Relaxed surfaces of NiTa2Se7 (C2/m)

Miller indices refer to the conventional cell with roughly a = 14.7 Å, b = 3.5 Å, c = 18.6 Å, beta = 107.8°. A slab's termination, or an adsorbate's site, needn't be the most stable one. Unless it was free, the lattice is the bulk crystal's, which may come from another functional.

A (100) slab (4 Ni, 28 Se and 8 Ta atoms), relaxed in r2SCAN+rVV10:
40
Lattice="3.495 0 0 0 18.6327 0 0 0 27.5752" pbc="T T F"
Se 0 7.662 7.456
Se 0 5.164 8.046
Se 1.748 2.223 8.306
Se 0 17.829 8.957
Ta 1.748 6.737 9.176
Se 1.748 14.749 9.191
Ni 0 3.095 9.7
Se 1.748 9.43 9.752
Ta 1.748 0.648 10.22
Se 0 11.981 10.252
Se 1.748 4.423 10.637
Ta 0 15.764 10.74
Se 0 6.993 11.129
Ni 1.748 13.311 11.203
Se 0 1.693 11.742
Ta 0 9.666 11.719
Se 1.748 17.217 12.001
Se 0 14.164 12.619
Se 1.748 11.237 12.843
Se 1.748 8.742 13.449
Se 1.748 5.429 14.126
Se 1.748 2.934 14.732
Se 0 0.008 14.956
Se 1.748 15.587 15.574
Se 0 12.478 15.833
Ta 0 4.506 15.856
Ni 1.748 0.86 16.372
Se 0 7.179 16.446
Ta 0 17.04 16.836
Se 1.748 9.748 16.938
Se 0 2.191 17.323
Ta 1.748 13.523 17.355
Se 1.748 4.741 17.824
Ni 0 11.076 17.875
Ta 1.748 7.434 18.399
Se 1.748 18.055 18.384
Se 0 14.975 18.618
Se 1.748 11.948 19.269
Se 0 9.007 19.529
Se 0 6.509 20.119

A (401) slab (8 Ni, 56 Se and 16 Ta atoms), relaxed in r2SCAN+rVV10:
80
Lattice="3.495 0 0 1.7475 40.0492 0 0 0 28.1525" pbc="T T F"
Se 3.495 5.432 7.729
Se 3.495 10.798 7.893
Se 3.495 17.046 7.885
Se 1.748 22.541 7.907
Se 1.748 13.932 8.07
Se 1.748 19.993 8.095
Se 1.748 7.925 8.433
Ni 1.748 17.676 9.402
Ta 3.495 15.192 9.528
Ta 3.495 21.361 9.465
Ta 1.748 5.53 9.646
Ni 3.495 9.072 9.637
Ta 1.748 11.642 9.558
Se 3.495 18.843 10.536
Se 3.495 23.926 10.451
Se 3.495 29.27 10.705
Se 3.495 6.992 10.931
Se 3.495 35.509 10.854
Se 3.495 0.949 10.965
Se 3.495 4.134 10.961
Se 3.495 12.898 11.002
Se 1.748 32.365 10.972
Se 1.748 38.492 11.121
Se 1.748 9.81 11.175
Se 1.748 15.979 11.197
Se 1.748 26.367 11.333
Se 1.748 21.301 11.434
Ta 1.748 23.855 12.431
Ta 1.748 30.031 12.393
Ta 3.495 33.616 12.443
Ni 1.748 36.057 12.4
Ni 3.495 27.536 12.475
Ta 3.495 39.798 12.546
Se 3.495 37.23 13.54
Se 1.748 2.257 13.649
Se 3.495 25.237 13.781
Se 3.495 31.264 13.864
Se 1.748 7.603 14.016
Se 3.495 22.676 13.997
Se 1.748 28.157 14.004
Se 1.748 13.775 14.149
Se 1.748 34.329 14.137
Se 3.495 19.256 14.155
Se 3.495 10.668 14.288
Se 3.495 16.695 14.371
Se 1.748 39.675 14.504
Se 3.495 4.702 14.612
Ta 3.495 2.134 15.606
Ta 3.495 8.315 15.709
Ni 3.495 14.396 15.677
Ta 1.748 18.077 15.722
Ni 1.748 5.875 15.752
Ta 1.748 11.901 15.76
Se 1.748 20.631 16.718
Se 1.748 15.565 16.82
Se 1.748 3.44 17.032
Se 1.748 25.953 16.955
Se 1.748 32.122 16.978
Se 1.748 0.934 17.188
Se 1.748 9.567 17.181
Se 3.495 29.033 17.151
Se 3.495 34.94 17.221
Se 3.495 37.798 17.192
Se 3.495 6.423 17.299
Se 3.495 12.662 17.447
Se 3.495 23.089 17.616
Se 3.495 18.006 17.702
Ni 3.495 32.86 18.516
Ta 1.748 36.402 18.507
Ta 3.495 26.74 18.625
Ta 1.748 30.29 18.595
Ta 3.495 20.571 18.687
Ni 1.748 24.256 18.751
Se 1.748 34.007 19.72
Se 1.748 21.939 20.058
Se 1.748 28 20.083
Se 1.748 19.391 20.245
Se 3.495 24.886 20.267
Se 3.495 31.134 20.26
Se 3.495 36.5 20.424

A (40-1) slab (6 Ni, 42 Se and 12 Ta atoms), relaxed in r2SCAN+rVV10 with the first 30 atoms held:
60
Lattice="3.495 0 0 1.7475 35.6571 0 0 0 29.2232" pbc="T T F"
Ni 3.495 19.895 12.132
Se 3.495 15.911 12.153
Se 3.495 5.69 12.563
Se 1.748 21.378 12.81
Se 3.495 23.991 12.85
Se 1.748 12.929 13.013
Ta 3.495 26.732 12.973
Se 3.495 31.352 13.021
Ta 1.748 17.593 13.083
Se 3.495 3.345 13.607
Se 1.748 28.482 13.796
Ta 3.495 14.233 14.321
Se 1.748 0.474 14.382
Ta 1.748 5.094 14.43
Se 3.495 18.897 14.391
Se 1.748 7.836 14.554
Se 3.495 10.448 14.594
Se 1.748 26.136 14.841
Ni 1.748 11.931 15.271
Se 1.748 15.915 15.25
Ni 3.495 1.588 15.598
Se 1.748 33.261 15.619
Se 1.748 23.04 16.029
Se 1.748 3.07 16.276
Se 3.495 5.683 16.316
Ta 3.495 8.425 16.439
Se 3.495 13.044 16.487
Se 3.495 30.279 16.479
Ta 3.495 34.943 16.549
Se 1.748 10.174 17.262
Se 3.495 1.334 7.476
Se 3.495 3.735 8.294
Ni 1.748 2.264 8.744
Se 3.495 34.256 8.746
Se 3.495 23.998 9.114
Se 1.748 31.238 9.58
Ta 3.495 0.261 9.781
Se 3.495 21.641 10.141
Se 1.748 18.787 10.915
Ta 3.495 32.572 10.863
Se 1.748 1.643 11.006
Ta 1.748 23.391 10.968
Se 1.748 26.137 11.079
Se 3.495 28.724 11.127
Ni 1.748 30.183 11.846
Se 1.748 34.233 11.857
Se 1.748 20.908 17.097
Ta 1.748 31.623 17.755
Se 3.495 0.582 17.866
Ta 3.495 22.696 18.015
Se 3.495 25.282 17.957
Se 1.748 27.848 18.061
Se 1.748 7.819 18.294
Se 3.495 33.279 18.721
Ni 3.495 29.282 18.779
Se 1.748 22.954 19.9
Ta 1.748 25.79 19.893
Se 1.748 30.438 19.95
Se 3.495 27.568 20.678
Se 3.495 25.164 21.726
